Relaxed structures from a DFT study of an O vacancy near the interface of amorphous Al2O3 on amorphous In3GaZn2O8

They can include metastable forms and reference structures, such as a clean host or a free molecule. Learned potentials proposed many of the starting structures, and made any amorphous part.

A reaction's end (Al52Ga10H2In30O157Zn20), relaxed in r2SCAN:
271
Lattice="11 0 0 0 11 0 0 0 26.1985" pbc="T T T"
O 7.591 9.46 0.212
O 0.369 10.072 0.212
In 8.274 3.506 0.444
In 2.602 3.771 0.609
O 5.588 7.181 0.612
Zn 6.977 0.2 0.783
Zn 3.605 0.356 0.753
O 9.271 5.188 1.015
Ga 5.783 5.299 1.01
O 6.041 3.197 1.105
In 3.523 7.491 1.131
In 9.43 9.1 1.085
O 1.358 7.735 1.164
O 3.91 5.238 1.402
In 0.148 6.025 1.418
Zn 0.08 2.525 1.624
O 3.299 9.701 1.731
O 9.226 2.304 1.833
O 3.323 2.054 1.862
Zn 1.375 9.723 1.968
O 1.105 4.068 2.249
O 5.884 0.059 2.407
O 9.481 7.498 2.438
O 0.884 0.875 2.512
O 8.861 10.531 2.542
In 5.448 2.056 2.692
O 6.569 5.606 2.729
Zn 8.504 5.735 2.729
O 4.058 7.338 3.182
Ga 10.361 0.164 3.388
Ga 2.376 1.627 3.444
Zn 4.176 4.984 3.354
O 0.656 6.576 3.648
O 0.262 9.499 3.62
In 4.298 9.518 3.59
Zn 8.946 2.733 3.703
O 7.228 1.935 3.982
O 9.566 4.546 4.042
O 4.73 3.317 4.077
Ga 10.246 7.774 4.117
O 6.165 8.941 4.216
In 7.27 10.722 4.182
O 3.4 0.341 4.295
In 0.747 4.537 4.327
Zn 2.46 7.101 4.325
In 6.262 6.885 4.496
O 10.03 1.361 4.705
O 2.873 5.265 4.726
O 1.711 2.646 4.829
O 8.469 7.065 5.005
O 2.93 8.753 5.264
Zn 1.179 9.519 5.396
In 6.152 2.793 5.606
O 6.708 4.91 5.629
O 8.692 10.023 5.631
O 6.114 0.451 5.918
O 10.805 8.127 5.884
In 8.808 5.165 5.983
Zn 4.125 0.596 6.07
O 5.138 6.956 6.295
Zn 1.038 1.786 6.426
O 0.838 4.931 6.442
In 2.844 4.138 6.474
In 9.562 0.574 6.634
O 4.301 2.503 6.591
O 0.73 10.747 6.848
H 7.484 2.608 6.899
In 8.792 8.332 6.873
H 9.292 3.888 6.996
Zn 0.424 6.645 7.085
In 3.898 8.31 7.16
Zn 5.78 5.438 7.289
O 10.41 2.241 7.402
O 9.483 6.52 7.703
O 4.176 10.372 7.651
O 2.024 2.671 7.854
O 1.788 7.894 7.878
In 6.379 10.775 7.93
O 7.082 8.742 7.995
O 4.08 4.768 8.146
Ga 0.872 9.531 8.255
O 8.346 0.53 8.356
In 3.968 2.519 8.702
In 7.771 2.738 8.756
O 10.118 9.203 8.824
O 5.909 1.684 8.895
O 6.804 4.812 8.858
In 0.313 3.011 9.126
Zn 8.624 5.575 9.176
O 4.349 8.075 9.277
O 9.37 3.821 9.721
Zn 2.27 7.547 9.828
O 1.788 9.708 9.848
In 6.536 8.19 9.947
In 3.939 10.146 9.898
O 3.259 1.112 10.089
In 4.813 5.203 10.083
In 9.175 0.036 10.216
O 6.074 10.242 10.187
O 10.806 1.275 10.272
Ga 10.118 8.032 10.324
O 1.793 3.736 10.402
O 8.472 7.17 10.383
O 0.52 6.923 10.607
Zn 1.46 0.46 10.685
O 4.625 3.251 10.706
Zn 5.928 1.613 10.899
O 7.917 1.657 10.853
O 3.181 6.325 11.059
O 5.999 6.497 11.166
O 9.798 9.482 11.528
Ga 2.984 2.736 11.552
In 1.411 5.306 11.834
In 9.168 2.959 11.851
O 3.711 9.544 12.016
Zn 7.861 6.372 12.125
O 2.051 1.302 12.333
In 4.465 7.487 12.3
O 10.797 4.007 12.41
O 7.909 4.524 12.601
O 5.284 1.239 12.681
O 6.235 8.587 12.653
O 2.892 4.077 12.832
Zn 5.503 10.358 12.791
O 9.974 1.388 13.273
Ga 9.895 8.94 13.301
O 8.677 7.538 13.499
Ga 0.788 1.437 13.608
In 2.43 9.481 13.645
O 0.606 8.377 13.719
O 0.89 5.66 14.004
O 3.377 7.54 14.005
Al 10.927 4.226 14.136
Ga 5.865 2.054 14.196
O 5.654 3.898 14.255
Al 7.499 4.214 14.289
Zn 3.818 4.484 14.361
O 7.678 2.411 14.458
In 7.11 8.504 14.568
O 1.277 10.953 14.585
O 0.901 2.887 14.726
O 6.334 10.454 14.666
O 9.386 9.913 14.815
Al 0.739 7.088 14.935
O 9.419 4.496 15.026
In 9.118 1.07 15.201
O 7.255 5.703 15.353
O 3.046 9.398 15.715
O 10.196 7.254 15.848
Al 3.619 7.646 15.847
O 5.226 1.572 15.923
O 4.026 5.773 15.893
Al 8.948 5.98 15.943
O 5.599 7.687 15.93
O 1.902 6.894 16.215
Al 6.128 0.066 16.284
O 2.988 3.529 16.274
Al 9.75 8.957 16.305
Al 1.8 10.533 16.271
Al 5.744 5.857 16.385
Al 1.209 2.649 16.484
O 8.065 8.453 16.614
O 10.37 2.064 16.678
Al 2.357 5.201 16.684
O 7.814 0.394 16.785
O 2.04 1.152 16.879
Al 4.521 2.874 16.948
O 0.267 9.726 16.939
O 0.63 4.322 17.031
O 5.713 4.188 17.219
Al 9.761 3.59 17.378
O 5.48 9.852 17.388
O 8.872 5.175 17.525
Al 6.519 8.282 17.48
O 8.022 2.894 17.811
O 3.838 7.764 17.856
O 6.595 6.42 17.959
Al 7.247 4.467 18.103
O 2.576 10.271 18.218
Al 7.902 1.238 18.334
Al 4.071 9.417 18.343
O 2.534 5.316 18.439
O 4.192 2.045 18.451
Al 2.528 1.151 18.71
Al 0.818 9.635 18.675
O 1.416 2.593 18.811
Al 2.693 6.976 18.943
Al 1.091 4.39 19.072
O 6.455 0.625 19.159
O 10.178 3.511 19.174
O 1.313 8.017 19.161
O 6.81 8.57 19.236
O 10.136 9.113 19.28
O 9.312 0.906 19.36
O 0.024 5.775 19.441
Al 10.869 1.875 19.535
O 0.769 0.226 19.558
Al 7.194 6.839 19.681
O 7.482 4.764 19.859
Al 9.416 5.061 19.945
Al 10.647 7.459 19.91
Al 5.062 1.574 19.964
O 8.905 6.833 20.032
O 4.514 9.389 20.135
Al 6.364 10.023 20.282
Al 9.466 10.381 20.264
O 3.33 0.913 20.404
O 3.414 6.811 20.543
O 1.825 4.34 20.893
O 5.915 6.423 20.863
O 5.909 2.858 20.961
O 7.955 10.244 21.066
O 0.422 1.927 21.274
Al 6.127 4.665 21.301
Al 4.811 7.798 21.292
O 5.549 0.394 21.38
Al 0.94 0.212 21.456
O 2.063 9.842 21.543
Al 3.778 10.512 21.477
O 9.821 4.663 21.627
Al 2.932 5.522 21.635
O 0.137 7.45 21.624
O 10.396 10.429 21.741
O 6.156 8.814 21.963
Al 1.365 3.116 22.077
O 4.355 4.6 22.192
Al 6.51 1.692 22.29
Al 1.689 8.173 22.389
Al 0.102 5.772 22.519
O 3.612 8.288 22.586
O 8.172 2.296 22.678
Al 7.548 9.591 22.654
O 7.175 4.866 22.809
O 1.878 6.321 22.803
O 2.759 2.433 22.994
Al 8.804 4.093 22.96
O 0.626 4.058 23.321
O 3.965 10.929 23.293
O 1.002 0.433 23.426
Al 10.449 10.02 23.438
Al 4.146 3.417 23.495
O 8.974 8.919 23.474
O 7.016 0.098 23.557
O 5.594 2.402 23.674
O 9.829 5.899 23.782
Al 2.633 0.879 23.868
O 0.738 8.818 23.867
O 4.993 6.439 24.084
Al 6.546 5.77 24.215
Al 4.126 7.907 24.213
Al 8.557 1.527 24.26
Al 5.4 10.806 24.338
Al 9.246 7.395 24.419
O 9.83 0.332 24.581
O 9.324 3.369 24.594
O 7.545 7.124 24.817
O 5.372 9.103 24.808
Al 0.052 3.876 24.953
O 4.028 3.408 25.278
Al 0.521 0.626 25.381
O 2.815 8.053 25.361
O 2.337 0.659 25.547
Al 5.703 2.589 25.566
O 6.616 4.622 25.559
Al 1.022 8.413 25.631
O 7.486 1.775 25.666
O 5.194 0.77 25.821
O 10.262 7.771 25.811
Al 6.545 8.216 25.801
O 0.42 2.355 25.862
O 1.033 4.969 25.937

A reaction's end (Al52Ga10H2In30O157Zn20), relaxed in r2SCAN:
271
Lattice="11 0 0 0 11 0 0 0 26.1985" pbc="T T T"
O 0.352 10.148 0.179
O 7.551 9.516 0.281
In 8.259 3.57 0.421
In 2.566 3.827 0.569
O 5.584 7.199 0.628
Zn 6.861 0.268 0.775
Zn 3.586 0.451 0.751
Ga 5.748 5.31 1.029
O 9.193 5.287 1.026
O 5.994 3.238 1.131
In 3.504 7.533 1.099
O 1.345 7.822 1.124
In 9.412 9.202 1.123
In 0.092 6.112 1.234
O 3.867 5.274 1.431
Zn 0.023 2.493 1.569
O 3.305 9.748 1.67
O 9.164 2.316 1.795
O 3.324 2.118 1.922
Zn 1.38 9.815 1.925
O 1.024 4.092 2.088
O 5.834 0.157 2.436
O 0.854 0.9 2.522
O 9.379 7.615 2.539
O 8.96 10.576 2.69
In 5.398 2.183 2.777
O 6.534 5.587 2.76
Zn 8.492 5.783 2.796
O 4.083 7.379 3.168
Zn 4.145 5.13 3.409
Ga 2.334 1.62 3.461
O 0.721 6.643 3.45
In 4.338 9.623 3.502
Ga 10.451 0.176 3.575
Zn 8.906 2.65 3.672
O 0.416 9.538 3.695
O 7.174 1.929 4.026
O 9.482 4.47 3.989
Ga 10.423 7.874 4.02
In 0.723 4.632 4.087
O 6.164 9.018 4.206
In 7.348 10.717 4.22
O 3.338 0.323 4.305
O 4.776 3.51 4.276
Zn 2.459 7.2 4.281
In 6.224 6.995 4.383
O 1.719 2.797 4.726
O 2.723 5.354 4.78
O 10.165 1.414 4.888
O 8.212 6.806 5.145
O 3.042 8.718 5.338
Zn 1.278 9.465 5.516
In 6.026 2.499 5.731
O 8.789 9.996 5.698
O 10.791 7.958 5.831
O 6.076 0.344 5.943
In 8.999 4.992 6.004
Zn 3.993 0.258 6.135
O 0.177 4.769 6.143
H 8.307 1.888 6.241
Zn 0.403 2.65 6.219
In 3.038 3.932 6.228
O 5.242 6.557 6.195
H 7.874 1.283 6.272
O 4.137 2.17 6.594
O 7.323 3.852 6.663
In 8.755 8.165 6.83
In 9.832 0.368 6.904
O 0.793 10.561 7.017
Zn 0.399 6.463 7.083
In 4.028 7.995 7.151
Zn 5.974 5.217 7.366
O 9.925 2.452 7.511
O 1.786 2.894 7.676
O 9.429 6.252 7.693
O 4.251 10.086 7.656
O 1.801 7.595 7.871
O 7.044 8.597 7.955
In 6.413 10.671 7.974
O 4.162 4.562 8.052
Ga 0.886 9.245 8.303
O 8.386 0.373 8.444
O 5.987 1.73 8.722
In 3.829 2.46 8.668
In 7.883 2.737 8.714
O 10.126 8.908 8.773
O 6.798 4.81 9.099
In 0.261 2.958 9.187
Zn 8.622 5.54 9.336
O 4.404 7.825 9.267
Zn 2.249 7.335 9.847
In 3.929 9.957 9.843
O 3.238 0.943 9.934
O 9.391 3.805 9.88
In 6.545 8.075 9.939
O 1.809 9.458 9.884
O 10.859 1.043 9.995
In 4.822 5.132 10.08
O 6.056 10.165 10.166
In 9.118 0.018 10.374
O 1.776 3.618 10.439
Ga 10.135 7.95 10.386
O 8.467 7.137 10.474
Zn 1.479 0.303 10.604
O 4.562 3.14 10.665
O 0.492 6.777 10.674
Zn 5.911 1.605 10.795
O 7.894 1.661 10.896
O 3.178 6.188 11.107
O 5.982 6.425 11.258
Ga 2.975 2.655 11.585
O 9.852 9.432 11.562
In 1.387 5.199 11.9
In 9.071 2.984 11.972
O 3.717 9.472 11.993
Zn 7.797 6.392 12.219
O 2.013 1.198 12.257
In 4.462 7.419 12.325
O 10.765 3.947 12.535
O 5.275 1.207 12.621
O 7.911 4.559 12.744
O 6.235 8.563 12.681
Zn 5.5 10.327 12.705
O 2.857 3.957 12.883
O 9.961 1.314 13.239
Ga 9.904 8.899 13.342
Ga 0.783 1.393 13.575
O 8.668 7.52 13.578
In 2.425 9.432 13.619
O 0.605 8.317 13.748
O 3.357 7.505 14.012
O 0.919 5.589 14.107
Ga 5.865 1.944 14.176
O 5.607 3.799 14.284
Al 10.936 4.17 14.262
O 7.683 2.371 14.442
Al 7.39 4.16 14.363
Zn 3.783 4.397 14.405
In 7.104 8.551 14.584
O 6.333 10.508 14.649
O 1.271 10.906 14.551
O 0.891 2.787 14.764
O 9.38 9.891 14.841
Al 0.738 7.053 14.98
In 9.143 1.045 15.213
O 9.479 4.409 15.274
O 7.247 5.628 15.427
O 3.062 9.388 15.699
Al 3.619 7.637 15.845
O 5.227 1.558 15.935
O 4.018 5.758 15.888
O 10.199 7.231 15.895
O 5.602 7.675 15.926
Al 8.925 5.987 16.022
Al 1.803 10.508 16.236
Al 6.13 0.064 16.293
O 2.987 3.513 16.275
O 1.91 6.907 16.255
Al 9.749 8.937 16.332
Al 5.716 5.854 16.422
Al 1.216 2.613 16.538
O 8.061 8.418 16.628
O 10.371 2.03 16.727
Al 2.353 5.193 16.675
O 7.818 0.38 16.79
O 2.064 1.112 16.858
Al 4.517 2.859 16.95
O 0.275 9.713 16.925
O 0.641 4.327 17.002
Al 9.745 3.631 17.272
O 5.681 4.186 17.258
O 5.483 9.844 17.383
Al 6.507 8.273 17.487
O 8.859 5.218 17.629
O 8.006 2.911 17.761
O 3.85 7.758 17.852
O 6.562 6.427 17.98
Al 7.225 4.465 18.124
O 2.578 10.252 18.225
Al 7.894 1.261 18.319
Al 4.074 9.41 18.338
O 4.173 2.025 18.446
O 2.531 5.312 18.429
Al 2.517 1.125 18.695
O 1.41 2.589 18.73
Al 0.818 9.636 18.658
Al 2.678 6.977 18.918
Al 1.072 4.394 19.04
O 10.181 3.528 19.121
O 6.446 0.646 19.154
O 1.301 8.021 19.151
O 6.801 8.584 19.24
O 10.123 9.13 19.256
O 9.293 0.92 19.352
O 0.027 5.79 19.438
O 0.764 0.24 19.515
Al 10.85 1.885 19.465
Al 7.181 6.853 19.688
O 7.45 4.763 19.875
Al 9.402 5.076 19.879
Al 10.632 7.473 19.893
Al 5.036 1.581 19.959
O 8.893 6.849 20.006
O 4.509 9.402 20.13
Al 9.445 10.392 20.247
Al 6.353 10.041 20.276
O 3.3 0.917 20.41
O 3.406 6.829 20.52
O 1.834 4.332 20.844
O 5.905 6.447 20.869
O 5.865 2.875 20.954
O 7.941 10.258 21.066
O 0.416 1.944 21.215
Al 6.099 4.686 21.295
Al 4.797 7.815 21.28
Al 0.932 0.234 21.411
O 5.528 0.405 21.375
O 2.038 9.854 21.528
Al 3.756 10.51 21.476
O 9.768 4.709 21.599
Al 2.91 5.535 21.595
O 0.102 7.487 21.61
O 10.389 10.455 21.714
Al 1.356 3.127 22.031
O 6.137 8.834 21.971
O 4.335 4.635 22.182
Al 6.467 1.715 22.276
Al 1.662 8.189 22.369
Al 0.066 5.804 22.488
O 8.137 2.3 22.644
O 3.596 8.318 22.567
Al 7.527 9.615 22.655
O 7.146 4.883 22.807
O 1.852 6.339 22.754
Al 8.753 4.067 22.895
O 2.743 2.463 22.974
O 0.59 4.072 23.251
O 3.941 10.946 23.294
O 0.987 0.464 23.411
Al 10.429 10.06 23.412
Al 4.122 3.453 23.48
O 8.956 8.955 23.482
O 6.998 0.129 23.561
O 5.565 2.433 23.664
O 9.873 5.958 23.809
Al 2.619 0.917 23.854
O 0.706 8.846 23.851
O 4.99 6.48 24.085
Al 8.501 1.542 24.243
Al 6.539 5.799 24.217
Al 4.127 7.95 24.192
Al 5.379 10.838 24.335
Al 9.246 7.436 24.431
O 9.8 0.376 24.545
O 9.276 3.417 24.55
O 7.544 7.15 24.835
O 5.376 9.136 24.815
Al 0.009 3.937 24.88
Al 0.491 0.692 25.33
O 4.004 3.458 25.265
O 2.806 8.105 25.327
O 2.313 0.75 25.541
Al 5.686 2.654 25.561
O 6.572 4.63 25.551
Al 1.015 8.494 25.608
O 7.45 1.835 25.656
O 5.167 0.82 25.806
O 0.368 2.416 25.81
O 1.016 5.037 25.829
Al 6.543 8.248 25.823
O 10.238 7.825 25.851

A reaction's end (Al52Ga10H2In30O157Zn20), relaxed in r2SCAN:
271
Lattice="11 0 0 0 11 0 0 0 26.1985" pbc="T T T"
O 7.529 9.478 0.219
O 0.354 10.149 0.17
In 8.26 3.515 0.339
In 2.567 3.715 0.645
O 5.563 7.119 0.6
Zn 6.887 0.225 0.835
Zn 3.597 0.349 0.758
O 9.191 5.225 0.954
Ga 5.713 5.227 1.05
In 3.498 7.477 1.125
In 9.399 9.239 1.065
O 5.977 3.188 1.159
O 1.354 7.852 1.163
In 10.959 6.284 1.294
O 3.835 5.222 1.427
Zn 0.021 2.393 1.542
O 9.167 2.293 1.724
O 3.306 9.678 1.702
O 3.378 2.01 1.845
Zn 1.367 9.802 1.966
O 9.382 7.569 2.37
O 5.843 0.133 2.458
O 0.858 0.768 2.537
O 1.317 3.511 2.464
O 8.825 10.597 2.556
Zn 8.428 5.743 2.662
In 5.312 2.146 2.83
O 6.509 5.615 2.757
O 3.962 7.28 3.202
Ga 2.259 1.773 3.38
Zn 4.058 5.184 3.434
Ga 10.331 0.128 3.466
O 0.54 6.505 3.494
Zn 8.854 2.727 3.561
O 0.203 9.451 3.633
In 4.242 9.583 3.577
O 9.454 4.521 3.933
O 7.147 1.995 3.968
Ga 10.173 7.772 4.062
O 3.47 0.496 4.229
In 0.651 4.459 4.247
O 6.087 8.982 4.246
In 7.253 10.727 4.162
O 4.667 3.548 4.261
Zn 2.285 7.168 4.262
In 6.284 6.929 4.472
O 9.981 1.449 4.663
O 2.584 5.337 4.85
O 8.454 7.127 4.941
O 1.75 2.61 4.98
O 2.882 8.787 5.225
Zn 1.105 9.48 5.417
O 8.791 10.027 5.544
In 6.295 2.773 5.703
O 6.911 4.826 5.763
In 8.935 5.235 5.89
O 10.815 8.011 5.853
Zn 4.232 0.493 6.01
O 6.272 0.495 5.963
In 3.159 3.919 6.201
O 5.141 6.847 6.228
O 0.013 4.798 6.256
In 9.559 0.653 6.563
Zn 1.315 1.569 6.557
O 4.458 2.347 6.651
H 10.626 3.292 6.769
H 7.843 2.782 6.931
In 8.826 8.348 6.858
O 0.66 10.739 6.882
Zn 0.385 6.525 7.087
In 3.899 8.231 7.098
O 10.505 2.439 7.283
Zn 5.875 5.444 7.329
O 4.245 10.297 7.584
O 9.357 6.412 7.653
O 2.076 2.815 7.802
O 1.747 7.765 7.841
O 7.114 8.737 7.965
In 6.432 10.764 7.96
O 4.169 4.69 8.085
O 8.444 0.58 8.312
Ga 0.859 9.435 8.257
In 3.996 2.532 8.733
In 7.781 2.736 8.836
O 10.109 9.107 8.815
O 5.96 1.674 8.905
O 6.843 4.776 8.926
In 0.401 3.04 9.202
O 4.367 8.007 9.221
Zn 8.634 5.565 9.256
O 9.44 3.801 9.718
Zn 2.297 7.471 9.797
O 1.823 9.62 9.815
In 3.966 10.079 9.847
In 6.563 8.157 9.914
O 3.301 1.058 10.043
O 10.921 1.156 10.004
In 4.835 5.185 10.068
In 9.229 0.005 10.2
O 6.097 10.219 10.176
O 1.892 3.724 10.431
O 8.505 7.159 10.418
Ga 10.16 7.999 10.37
O 0.546 6.854 10.605
Zn 1.524 0.392 10.659
O 4.668 3.225 10.738
Zn 5.952 1.546 10.908
O 7.968 1.632 10.856
O 3.212 6.291 11.069
O 6.017 6.487 11.17
O 9.893 9.476 11.545
Ga 3.047 2.712 11.601
In 9.137 2.965 11.912
In 1.45 5.288 11.865
O 3.72 9.524 12.007
Zn 7.844 6.396 12.156
O 2.044 1.284 12.299
In 4.484 7.471 12.303
O 10.828 3.96 12.404
O 7.899 4.533 12.612
O 5.276 1.226 12.691
O 6.243 8.572 12.688
Zn 5.492 10.337 12.803
O 2.901 4.04 12.884
O 9.988 1.365 13.263
Ga 9.916 8.936 13.32
O 8.691 7.54 13.527
Ga 0.804 1.419 13.602
In 2.444 9.45 13.647
O 0.62 8.358 13.756
O 0.893 5.639 14.021
O 3.398 7.513 14.019
Al 10.934 4.202 14.133
Ga 5.873 2.035 14.204
O 5.667 3.88 14.282
Al 7.503 4.208 14.301
O 7.694 2.396 14.438
Zn 3.844 4.498 14.381
In 7.118 8.505 14.589
O 1.3 10.941 14.583
O 0.89 2.859 14.741
O 6.337 10.458 14.677
O 9.403 9.911 14.835
O 9.416 4.491 14.997
Al 0.74 7.064 14.958
In 9.127 1.059 15.208
O 7.258 5.691 15.371
O 3.047 9.377 15.73
O 5.232 1.567 15.936
O 4.035 5.756 15.924
Al 8.958 5.954 15.942
O 10.199 7.235 15.873
Al 3.626 7.628 15.86
O 5.606 7.675 15.956
O 1.907 6.87 16.234
Al 6.128 0.059 16.296
O 2.979 3.512 16.299
Al 9.756 8.942 16.319
Al 1.798 10.515 16.274
Al 5.754 5.847 16.41
Al 1.2 2.633 16.498
O 8.068 8.461 16.634
O 10.36 2.056 16.704
Al 2.359 5.18 16.708
O 7.811 0.394 16.797
O 2.019 1.132 16.898
Al 4.522 2.865 16.959
O 0.27 9.71 16.956
O 0.621 4.301 17.066
O 5.717 4.176 17.248
Al 9.762 3.572 17.43
O 5.482 9.845 17.403
O 8.873 5.151 17.522
Al 6.526 8.276 17.495
O 8.022 2.879 17.851
O 3.84 7.751 17.87
O 6.611 6.407 17.982
Al 7.256 4.457 18.126
O 2.571 10.253 18.235
Al 7.899 1.22 18.353
Al 4.071 9.405 18.351
O 4.18 2.02 18.451
O 2.527 5.302 18.463
Al 2.514 1.13 18.723
Al 0.818 9.62 18.692
O 1.409 2.577 18.842
Al 2.693 6.965 18.953
Al 1.088 4.375 19.101
O 6.453 0.604 19.183
O 10.166 3.499 19.232
O 1.309 7.997 19.178
O 6.819 8.561 19.251
O 10.137 9.094 19.302
O 9.307 0.888 19.383
O 0.013 5.752 19.489
O 0.766 0.216 19.579
Al 10.865 1.859 19.562
Al 7.203 6.832 19.697
O 7.493 4.747 19.887
Al 10.651 7.444 19.941
Al 5.042 1.544 19.954
Al 9.416 5.048 20.026
O 8.905 6.821 20.082
O 4.518 9.373 20.144
Al 6.364 10.005 20.3
Al 9.46 10.361 20.28
O 3.334 0.881 20.41
O 3.42 6.798 20.548
O 5.88 2.852 20.935
O 1.812 4.331 20.916
O 5.914 6.41 20.863
O 7.954 10.218 21.093
O 0.405 1.924 21.304
Al 6.102 4.659 21.299
Al 4.809 7.781 21.294
O 5.544 0.373 21.404
Al 0.931 0.208 21.48
Al 3.765 10.475 21.497
Al 2.935 5.509 21.637
O 2.047 9.834 21.553
O 9.787 4.67 21.735
O 0.148 7.429 21.652
O 10.392 10.414 21.754
O 6.156 8.786 21.968
Al 1.363 3.108 22.108
O 4.352 4.579 22.186
Al 6.43 1.71 22.258
Al 1.696 8.168 22.401
Al 0.151 5.769 22.587
O 3.621 8.311 22.579
O 8.12 2.179 22.675
Al 7.552 9.526 22.663
O 7.158 4.806 22.806
O 1.928 6.335 22.818
Al 8.717 3.905 22.917
O 2.773 2.405 22.969
O 3.956 10.904 23.314
O 1 0.439 23.437
O 0.704 4.08 23.369
Al 10.439 9.986 23.441
Al 4.126 3.412 23.503
O 8.98 8.866 23.483
O 7.028 0.013 23.621
O 5.567 2.383 23.672
Al 2.64 0.882 23.883
O 0.745 8.825 23.872
O 10.098 5.961 23.99
O 5.011 6.426 24.03
Al 8.363 1.274 24.231
Al 6.544 5.726 24.222
Al 4.124 7.876 24.201
Al 5.38 10.755 24.366
Al 9.277 7.381 24.478
O 9.788 0.293 24.551
O 9.272 3.473 24.564
O 7.567 7.068 24.839
O 5.37 9.054 24.812
Al 10.969 4.032 24.957
Al 0.49 0.689 25.319
O 3.986 3.402 25.279
O 2.811 8.039 25.344
O 6.537 4.557 25.546
O 2.314 0.724 25.561
Al 5.659 2.591 25.596
Al 1.045 8.504 25.635
O 7.43 1.76 25.654
O 5.165 0.752 25.813
O 0.352 2.41 25.794
Al 6.541 8.172 25.82
O 10.257 7.846 25.872
O 0.953 4.952 26.145
